Relaxed surfaces of Ti8Ga2C4Bi3 (R3)

Miller indices refer to the conventional cell with roughly a = 6.2 Å, c = 53.3 Å. A slab's termination, or an adsorbate's site, needn't be the most stable one. Unless it was free, the lattice is the bulk crystal's, which may come from another functional.

A (0001) slab with Cl added as an adsorbate (6 Bi, 8 C, 1 Cl, 4 Ga and 16 Ti atoms), relaxed in r2SCAN with the first 19 atoms held:
35
Lattice="6.1879 0 0 -3.0939 5.3589 0 0 0 28.5428" pbc="T T F"
Bi 2.411 0.085 6.102
Bi 4.909 2.045 6.102
Bi 1.962 3.229 6.102
Ti 0.04 1.782 8.58
Ti 3.094 1.786 8.586
Ti -1.571 4.433 8.58
Ti 1.531 4.503 8.58
C 1.562 0.876 9.71
C 4.648 0.915 9.71
C 0 3.573 9.679
C 3.072 3.568 9.71
Ti 0 0 10.842
Ti -1.548 2.684 10.846
Ti 1.544 2.676 10.846
Ti 0.005 5.358 10.846
Ga 0 1.788 13.022
Ga 3.094 1.786 13.022
Ga -1.546 4.465 13.022
Ga 1.546 4.465 13.022
Ti 3.089 0.004 15.206
Ti 1.553 2.68 15.207
Ti 4.637 2.673 15.207
Ti 3.093 5.358 15.214
C 1.543 0.906 16.349
C 4.629 0.882 16.349
C -0.001 3.573 16.35
C 3.107 3.568 16.35
Ti -0.024 1.798 17.461
Ti 3.093 1.786 17.485
Ti 1.546 4.439 17.464
Ti -1.526 4.478 17.464
Bi 3.643 0.008 20.016
Bi 1.268 2.194 20.006
Bi 4.343 3.168 20.024
Cl 3.076 5.341 21.705

A (0001) slab with Cl added as an adsorbate (6 Bi, 8 C, 1 Cl, 4 Ga and 16 Ti atoms), relaxed in r2SCAN with the first 19 atoms held:
35
Lattice="6.1879 0 0 -3.0939 5.3589 0 0 0 28.5428" pbc="T T F"
Bi 2.411 0.085 6.102
Bi 4.909 2.045 6.102
Bi 1.962 3.229 6.102
Ti 0.04 1.782 8.58
Ti 3.094 1.786 8.586
Ti -1.571 4.433 8.58
Ti 1.531 4.503 8.58
C 1.562 0.876 9.71
C 4.648 0.915 9.71
C 0 3.573 9.679
C 3.072 3.568 9.71
Ti 0 0 10.842
Ti -1.548 2.684 10.846
Ti 1.544 2.676 10.846
Ti 0.005 5.358 10.846
Ga 0 1.788 13.022
Ga 3.094 1.786 13.022
Ga -1.546 4.465 13.022
Ga 1.546 4.465 13.022
Ti 0.005 0.004 15.207
Ti 3.095 0 15.214
Ti -1.542 2.675 15.208
Ti 1.54 2.682 15.207
C 4.656 0.882 16.348
C -0.012 3.572 16.347
C 3.09 3.573 16.349
C 1.55 0.906 16.354
Ti 0.003 1.795 17.484
Ti 3.118 1.796 17.452
Ti 1.544 4.443 17.471
Ti -1.572 4.476 17.466
Bi 5.74 0.078 19.985
Bi 1.895 2.318 19.978
Bi -1.111 3.302 20.1
Cl 3.157 0.016 21.72

A (0001) slab with OH added as an adsorbate (6 Bi, 8 C, 4 Ga, 1 H, 1 O and 16 Ti atoms), relaxed in r2SCAN with the first 19 atoms held:
36
Lattice="6.1879 0 0 -3.0939 5.3589 0 0 0 28.5428" pbc="T T F"
Bi 2.411 0.085 6.102
Bi 4.909 2.045 6.102
Bi 1.962 3.229 6.102
Ti 0.04 1.782 8.58
Ti 3.094 1.786 8.586
Ti -1.571 4.433 8.58
Ti 1.531 4.503 8.58
C 1.562 0.876 9.71
C 4.648 0.915 9.71
C 0 3.573 9.679
C 3.072 3.568 9.71
Ti 0 0 10.842
Ti -1.548 2.684 10.846
Ti 1.544 2.676 10.846
Ti 0.005 5.358 10.846
Ga 0 1.788 13.022
Ga 3.094 1.786 13.022
Ga -1.546 4.465 13.022
Ga 1.546 4.465 13.022
Ti 0.001 0 15.176
Ti -1.539 2.683 15.212
Ti 1.54 2.683 15.212
Ti 0.001 5.35 15.212
C 1.548 0.893 16.331
C 4.641 0.893 16.331
C 3.095 3.571 16.331
C 0.001 3.572 16.354
Ti 0.001 1.747 17.471
Ti 3.095 1.786 17.455
Ti -1.58 4.485 17.471
Ti 1.581 4.485 17.471
O 0.001 0 18.612
H -3.091 5.358 19.576
Bi 3.096 0.005 19.978
Bi 1.553 2.675 19.979
Bi 4.637 2.677 19.978

A (0001) slab (6 Bi, 8 C, 4 Ga and 16 Ti atoms), relaxed in r2SCAN with the first 19 atoms held:
34
Lattice="6.1879 0 0 -3.0939 5.3589 0 0 0 28.5428" pbc="T T F"
Bi 2.411 0.085 6.102
Bi 4.909 2.045 6.102
Bi 1.962 3.229 6.102
Ti 0.04 1.782 8.58
Ti 3.094 1.786 8.586
Ti -1.571 4.433 8.58
Ti 1.531 4.503 8.58
C 1.562 0.876 9.71
C 4.648 0.915 9.71
C 0 3.573 9.679
C 3.072 3.568 9.71
Ti 0 0 10.842
Ti -1.548 2.684 10.846
Ti 1.544 2.676 10.846
Ti 0.005 5.358 10.846
Ga 0 1.788 13.022
Ga 3.094 1.786 13.022
Ga -1.546 4.465 13.022
Ga 1.546 4.465 13.022
Ti 0 0 15.207
Ti 3.088 0 15.202
Ti -1.544 2.675 15.203
Ti 1.55 2.684 15.203
C 1.541 0.914 16.338
C 4.626 0.877 16.338
C 3.116 3.568 16.338
C 0 3.573 16.366
Ti -0.037 1.784 17.466
Ti 3.094 1.786 17.461
Ti 1.568 4.436 17.466
Ti -1.53 4.498 17.465
Bi 3.738 0.072 19.94
Bi 1.28 2.08 19.942
Bi 4.238 3.206 19.941
